Relaxed structures: Pnma GdGaO3(110) on P63/mmc MoS2(0001)

1 cell of GdGaO3(110) on 6 of MoS2(0001), with [001] along [1-100]; the film is strained by +4.0% and +1.5% in the plane and −1.7% along its normal. The learned potential PET-MAD placed the film on the substrate, for up to three pairs of terminations. DFT then relaxed up to 6 Å on each side of the interface, with the rest of the substrate held and the rest of the film rigid, and the same atoms of each slab alone.

The interface (18 Ga, 18 Gd, 24 Mo, 54 O and 48 S atoms), relaxed in r2SCAN+rVV10:
162
Lattice="0 5.4989 0 -9.5243 0 0 0 0 57.6" pbc="T T F"
S -7.938 0.918 6.958
S -4.763 0.918 6.958
S -1.589 0.918 6.958
S -6.351 3.667 6.958
S -3.176 3.667 6.958
S -0.001 3.667 6.958
Mo -6.352 1.833 8.513
Mo -3.177 1.833 8.513
Mo -0.002 1.833 8.513
Mo -7.939 4.583 8.513
Mo -4.764 4.583 8.513
Mo -1.59 4.583 8.513
S -7.939 0.918 10.069
S -4.764 0.918 10.069
S -1.589 0.918 10.069
S -6.352 3.668 10.069
S -3.177 3.668 10.069
S -0.002 3.668 10.069
S -6.349 1.833 13.119
S -3.175 1.833 13.119
S 0 1.833 13.119
S -7.937 4.582 13.119
S -4.762 4.582 13.119
S -1.587 4.582 13.119
Mo -7.937 0.916 14.674
Mo -4.762 0.916 14.674
Mo -1.587 0.916 14.674
Mo -6.349 3.666 14.674
Mo -3.175 3.666 14.674
Mo 0 3.666 14.674
S -6.349 1.833 16.23
S -3.175 1.833 16.23
S 0 1.833 16.23
S -7.937 4.582 16.23
S -4.762 4.582 16.23
S -1.587 4.582 16.23
S -7.937 0.916 19.32
S -4.762 0.916 19.32
S -1.587 0.916 19.32
S -6.349 3.666 19.32
S -3.175 3.666 19.32
S 0 3.666 19.32
Mo -6.349 1.833 20.876
Mo -3.175 1.833 20.876
Mo 0 1.833 20.876
Mo -7.937 4.582 20.876
Mo -4.762 4.582 20.876
Mo -1.587 4.582 20.876
S -7.937 0.916 22.431
S -4.762 0.916 22.431
S -1.587 0.916 22.431
S -6.349 3.666 22.431
S -3.175 3.666 22.431
S 0 3.666 22.431
S -9.458 1.867 25.532
S -6.295 1.866 25.523
S -3.106 1.87 25.521
S -7.882 4.612 25.532
S -4.707 4.62 25.514
S -1.511 4.626 25.53
Mo -7.873 0.946 27.086
Mo -4.704 0.958 27.072
Mo -1.517 0.961 27.092
Mo -9.458 3.693 27.095
Mo -6.293 3.694 27.079
Mo -3.11 3.711 27.061
S -9.448 1.859 28.649
S -6.284 1.868 28.648
S -3.123 1.88 28.622
S -4.709 4.621 28.606
S -1.522 4.626 28.641
S -7.87 4.61 28.654
O -1.272 2.599 31.144
Gd -3.343 3.571 31.152
O -3.359 0.315 31.255
O -5.537 4.2 31.559
Ga -4.975 0.356 32.252
Ga -0.128 3.325 32.337
O -3.824 2.374 32.924
Gd -1.958 0.889 32.991
O -6.46 1.174 33.022
O -8.34 4.334 33.176
O -1.59 4.126 33.33
O -9.345 1.757 33.355
Gd -6.212 3.354 33.485
O -4.13 5.086 33.794
Ga -7.992 0.594 34.16
Ga -3.208 3.465 34.445
O -2.175 1.861 35.034
Gd -0.144 3.343 35.236
O -7.61 2.263 35.429
O -4.862 2.858 35.356
O -6.691 5.019 35.351
O -9.408 0.094 35.546
Gd -4.647 0.608 35.733
O -2.529 4.548 35.903
Ga -1.552 0.658 36.515
Ga -6.343 3.4 36.508
O -0.553 2.299 37.185
Gd -8.07 0.713 37.362
O -3.217 1.212 37.48
O -6.019 1.716 37.636
O -4.987 4.499 37.601
O -7.739 3.982 37.765
Gd -2.93 3.47 37.876
O -0.907 5.028 38.057
Ga -4.674 0.638 38.718
Ga -9.438 3.391 38.717
O -8.442 1.751 39.379
Gd -6.423 3.305 39.558
O -1.611 2.8 39.671
O -4.364 2.279 39.834
O -3.331 5.063 39.8
O -6.133 0.068 39.957
Gd -1.279 0.569 40.075
O -8.8 4.48 40.251
Ga -7.783 0.638 40.914
Ga -3.022 3.39 40.913
O -6.769 2.299 41.577
Gd -4.762 0.713 41.754
O -9.433 1.212 41.872
O -2.71 1.716 42.028
O -1.679 4.499 41.993
O -4.431 3.982 42.157
Gd -9.146 3.47 42.269
O -7.123 5.028 42.449
Ga -1.366 0.638 43.111
Ga -6.129 3.391 43.109
O -5.134 1.751 43.771
Gd -3.115 3.305 43.95
O -7.827 2.8 44.063
O -1.056 2.279 44.226
O -0.023 5.063 44.192
O -2.825 0.068 44.349
Gd -7.495 0.569 44.467
O -5.492 4.48 44.644
Ga -4.475 0.638 45.307
Ga -9.238 3.39 45.305
O -3.503 2.268 45.883
Gd -1.385 0.685 46.072
O -6.177 1.234 46.245
O -7.937 4.524 46.386
O -8.903 1.763 46.474
O -1.164 3.963 46.478
Gd -5.907 3.467 46.585
O -3.886 4.941 46.784
Ga -2.837 3.316 47.35
Ga -7.562 0.716 47.657
O -1.911 1.666 47.981
Gd -9.353 3.463 48.324
O -4.455 2.614 48.471
O -6.184 5.052 48.458
O -7.245 2.493 48.619
O -9.091 0.107 48.811
Gd -4.056 0.381 48.824
O -2.264 4.382 48.861
Ga -5.901 3.462 49.472
Ga -1.042 0.965 49.553
O -0.544 2.647 50.227
O -2.666 0.972 50.535
Gd -2.735 3.184 50.56
O -4.744 4.117 50.692

The strained slab of Pnma GdGaO3(110) alone (18 Ga, 18 Gd and 54 O atoms), relaxed in r2SCAN+rVV10:
90
Lattice="0 5.4989 0 -9.5243 0 0 0 0 33.6" pbc="T T F"
O -1.211 2.644 7
O -3.31 0.388 7.131
Gd -3.233 3.643 7.123
O -5.45 4.221 7.426
Ga -4.928 0.389 8.115
Ga -0.069 3.36 8.194
O -3.767 2.417 8.834
Gd -1.904 0.944 8.865
O -6.402 1.21 8.905
O -8.292 4.369 9.057
O -9.292 1.803 9.235
O -1.564 4.17 9.163
Gd -6.155 3.394 9.352
O -4.08 5.123 9.668
Ga -7.941 0.631 10.037
Ga -3.163 3.506 10.343
O -2.115 1.909 10.916
Gd -0.09 3.379 11.106
O -4.817 2.9 11.241
O -6.641 5.061 11.229
O -7.563 2.302 11.311
O -9.36 0.132 11.422
Gd -4.601 0.648 11.606
O -2.475 4.59 11.782
Ga -1.499 0.703 12.395
Ga -6.296 3.442 12.386
O -0.502 2.343 13.063
Gd -8.019 0.757 13.24
O -3.165 1.256 13.358
O -5.967 1.76 13.514
O -4.936 4.543 13.479
O -7.688 4.026 13.643
Gd -2.879 3.514 13.755
O -0.856 5.072 13.935
Ga -4.623 0.682 14.597
Ga -9.386 3.435 14.595
O -8.39 1.795 15.257
Gd -6.372 3.349 15.436
O -1.56 2.844 15.55
O -4.313 2.323 15.712
O -3.28 5.107 15.678
O -6.082 0.112 15.835
Gd -1.228 0.613 15.953
O -8.749 4.524 16.13
Ga -7.732 0.682 16.793
Ga -2.971 3.434 16.792
O -6.718 2.343 17.455
Gd -4.711 0.757 17.632
O -9.382 1.256 17.75
O -2.659 1.76 17.906
O -1.628 4.543 17.871
O -4.38 4.026 18.035
Gd -9.095 3.514 18.147
O -7.072 5.072 18.328
Ga -1.315 0.682 18.989
Ga -6.078 3.435 18.988
O -5.082 1.795 19.649
Gd -3.063 3.349 19.829
O -7.776 2.844 19.942
O -1.005 2.323 20.104
O -9.496 5.107 20.071
O -2.774 0.112 20.227
Gd -7.444 0.613 20.345
O -5.441 4.524 20.522
Ga -4.424 0.682 21.185
Ga -9.187 3.434 21.184
O -3.451 2.312 21.762
Gd -1.334 0.729 21.951
O -6.126 1.278 22.123
O -7.886 4.568 22.265
O -8.851 1.807 22.353
O -1.113 4.007 22.356
Gd -5.855 3.511 22.463
O -3.835 4.985 22.662
Ga -2.785 3.36 23.229
Ga -7.511 0.76 23.535
O -1.859 1.71 23.86
Gd -9.301 3.507 24.202
O -4.404 2.658 24.349
O -6.133 5.096 24.337
O -7.194 2.537 24.498
O -9.04 0.151 24.689
Gd -4.005 0.425 24.702
O -2.213 4.426 24.739
Ga -0.99 1.009 25.431
Ga -5.849 3.506 25.351
O -0.493 2.691 26.105
O -2.615 1.016 26.414
Gd -2.684 3.228 26.439
O -4.693 4.161 26.571

The interface (18 Ga, 18 Gd, 24 Mo, 54 O and 48 S atoms), relaxed in r2SCAN+rVV10:
162
Lattice="0 5.4989 0 -9.5243 0 0 0 0 57.6" pbc="T T F"
S -7.938 0.918 6.866
S -4.763 0.918 6.866
S -1.589 0.918 6.866
S -6.351 3.667 6.866
S -3.176 3.667 6.866
S -0.001 3.667 6.866
Mo -6.352 1.833 8.422
Mo -3.177 1.833 8.422
Mo -0.002 1.833 8.422
Mo -7.939 4.583 8.422
Mo -4.764 4.583 8.422
Mo -1.59 4.583 8.422
S -7.939 0.918 9.977
S -4.764 0.918 9.977
S -1.589 0.918 9.977
S -6.352 3.668 9.977
S -3.177 3.668 9.977
S -0.002 3.668 9.977
S -6.349 1.833 13.027
S -3.175 1.833 13.027
S 0 1.833 13.027
S -7.937 4.582 13.027
S -4.762 4.582 13.027
S -1.587 4.582 13.027
Mo -7.937 0.916 14.583
Mo -4.762 0.916 14.583
Mo -1.587 0.916 14.583
Mo -6.349 3.666 14.583
Mo -3.175 3.666 14.583
Mo 0 3.666 14.583
S -6.349 1.833 16.139
S -3.175 1.833 16.139
S 0 1.833 16.139
S -7.937 4.582 16.139
S -4.762 4.582 16.139
S -1.587 4.582 16.139
S -7.937 0.916 19.228
S -4.762 0.916 19.228
S -1.587 0.916 19.228
S -6.349 3.666 19.228
S -3.175 3.666 19.228
S 0 3.666 19.228
Mo -6.349 1.833 20.784
Mo -3.175 1.833 20.784
Mo 0 1.833 20.784
Mo -7.937 4.582 20.784
Mo -4.762 4.582 20.784
Mo -1.587 4.582 20.784
S -7.937 0.916 22.34
S -4.762 0.916 22.34
S -1.587 0.916 22.34
S -6.349 3.666 22.34
S -3.175 3.666 22.34
S 0 3.666 22.34
S -9.515 1.824 25.382
S -6.356 1.825 25.384
S -3.176 1.831 25.386
S -7.935 4.573 25.388
S -4.771 4.581 25.375
S -1.578 4.577 25.372
Mo -7.935 0.906 26.942
Mo -4.777 0.906 26.936
Mo -1.572 0.902 26.929
Mo -6.35 3.655 26.941
Mo -3.174 3.685 26.927
Mo 0 3.656 26.939
S -3.17 1.84 28.444
S -9.519 1.82 28.497
S -6.356 1.823 28.503
S -7.937 4.57 28.505
S -4.77 4.582 28.488
S -1.579 4.576 28.489
O -3.132 5.386 30.943
O -4.817 2.908 31.236
Gd -2.809 1.987 31.311
O -0.736 3.232 31.391
Ga -4.316 4.552 32.007
Ga -9.239 2.06 32.315
O -7.959 0.773 32.53
Gd -6.067 2.12 32.935
O -1.311 1.318 33.056
O -3.054 3.685 33.238
O -5.834 4.425 33.219
Gd -1.011 4.61 33.245
O -4.074 1.018 33.261
O -8.428 3.317 33.542
Ga -7.481 4.965 34.17
Ga -2.735 2.038 34.292
O -6.497 1.02 34.927
Gd -4.468 4.954 35.071
O -9.148 5.469 35.089
O -1.349 3.21 35.275
O -2.407 0.48 35.431
O -4.172 2.693 35.493
Gd -8.794 2.223 35.607
O -6.798 3.774 35.73
Ga -5.798 2.137 36.441
Ga -1.05 4.894 36.381
O -4.791 0.485 37.084
Gd -2.784 2.071 37.261
O -7.454 1.571 37.379
O -0.732 1.068 37.535
O -9.225 3.783 37.5
O -2.453 4.301 37.664
Gd -7.168 4.812 37.776
O -5.145 3.254 37.956
Ga -8.912 2.145 38.618
Ga -4.151 4.891 38.616
O -3.155 1.033 39.278
Gd -1.136 4.977 39.457
O -5.848 5.482 39.57
O -8.602 0.504 39.733
O -7.569 3.219 39.699
O -0.846 2.716 39.856
Gd -5.517 2.215 39.974
O -3.514 3.803 40.151
Ga -2.496 2.146 40.814
Ga -7.26 4.892 40.812
O -1.483 0.485 41.476
Gd -9 2.071 41.653
O -4.146 1.571 41.771
O -6.948 1.068 41.927
O -5.917 3.783 41.892
O -8.669 4.301 42.056
Gd -3.86 4.812 42.168
O -1.837 3.254 42.349
Ga -5.603 2.145 43.01
Ga -0.843 4.891 43.009
O -9.371 1.033 43.67
Gd -7.352 4.977 43.85
O -2.54 5.482 43.963
O -5.294 0.504 44.125
O -4.261 3.219 44.092
O -7.063 2.716 44.248
Gd -2.209 2.215 44.366
O -0.206 3.803 44.543
Ga -8.713 2.146 45.206
Ga -3.951 4.892 45.205
O -7.702 0.48 45.865
Gd -5.735 2.063 45.99
O -0.847 1.545 46.089
O -2.56 3.813 46.156
O -3.665 1.113 46.355
O -5.356 4.298 46.527
Gd -0.529 4.819 46.563
O -8.018 3.232 46.711
Ga -2.249 2.253 47.307
Ga -7.026 4.819 47.449
O -6.074 1.018 48.045
O -0.896 3.225 48.323
Gd -3.996 5.245 48.33
O -1.943 0.58 48.394
O -8.684 5.398 48.374
O -3.618 3.082 48.59
Gd -8.425 2.178 48.692
O -6.552 3.552 49.07
Ga -5.231 2.295 49.256
Ga -0.642 5.295 49.647
O -4.205 1.118 50.175
Gd -2.106 2.39 50.243
O -0.145 1.447 50.371
O -1.632 4.351 50.792

The strained slab of Pnma GdGaO3(110) alone (18 Ga, 18 Gd and 54 O atoms), relaxed in r2SCAN+rVV10:
90
Lattice="0 5.4989 0 -9.5243 0 0 0 0 33.6" pbc="T T F"
O -3.219 5.407 6.849
O -4.825 2.884 7.212
Gd -2.833 1.958 7.287
O -0.741 3.194 7.374
Ga -4.324 4.534 7.955
Ga -9.247 2.038 8.318
O -7.96 0.759 8.542
Gd -6.061 2.121 8.93
O -1.329 1.288 9.028
O -4.061 1.031 9.241
O -3.049 3.689 9.201
O -5.825 4.424 9.198
Gd -0.997 4.587 9.238
O -8.425 3.306 9.531
Ga -7.473 4.965 10.156
Ga -2.73 2.037 10.273
O -6.48 1.013 10.919
Gd -4.457 4.956 11.046
O -9.141 5.465 11.079
O -1.34 3.204 11.252
O -2.398 0.478 11.419
O -4.159 2.697 11.477
Gd -8.779 2.221 11.6
O -6.787 3.769 11.713
Ga -5.781 2.135 12.43
Ga -1.039 4.896 12.368
O -4.775 0.484 13.071
Gd -2.768 2.07 13.248
O -7.438 1.57 13.366
O -0.716 1.067 13.521
O -9.209 3.782 13.487
O -2.437 4.3 13.651
Gd -7.152 4.811 13.762
O -5.129 3.253 13.943
Ga -8.895 2.144 14.604
Ga -4.135 4.891 14.603
O -3.139 1.032 15.265
Gd -1.12 4.976 15.444
O -5.832 5.481 15.557
O -8.586 0.503 15.719
O -7.553 3.219 15.686
O -0.83 2.715 15.843
Gd -5.501 2.214 15.961
O -3.498 3.802 16.137
Ga -2.48 2.145 16.8
Ga -7.243 4.891 16.799
O -1.466 0.484 17.463
Gd -8.984 2.07 17.64
O -4.13 1.57 17.758
O -6.932 1.067 17.914
O -5.901 3.782 17.879
O -8.653 4.3 18.043
Gd -3.843 4.811 18.155
O -1.821 3.253 18.335
Ga -5.587 2.144 18.997
Ga -0.827 4.891 18.995
O -9.355 1.032 19.657
Gd -7.336 4.976 19.836
O -2.524 5.481 19.949
O -5.277 0.503 20.112
O -4.245 3.219 20.078
O -7.046 2.715 20.235
Gd -2.193 2.214 20.353
O -0.189 3.802 20.53
Ga -8.697 2.145 21.193
Ga -3.935 4.891 21.191
O -7.686 0.479 21.852
Gd -5.719 2.063 21.976
O -0.831 1.544 22.075
O -2.544 3.812 22.142
O -3.648 1.112 22.341
O -5.34 4.297 22.514
Gd -0.513 4.818 22.55
O -8.002 3.232 22.698
Ga -2.233 2.252 23.294
Ga -7.01 4.819 23.436
O -6.058 1.018 24.032
O -0.88 3.224 24.31
Gd -3.98 5.244 24.317
O -1.927 0.579 24.38
O -8.668 5.397 24.361
O -3.602 3.081 24.576
Gd -8.409 2.177 24.678
O -6.536 3.551 25.056
Ga -5.215 2.294 25.242
Ga -0.626 5.295 25.634
O -4.189 1.117 26.162
Gd -2.09 2.389 26.23
O -0.129 1.446 26.357
O -1.616 4.35 26.779
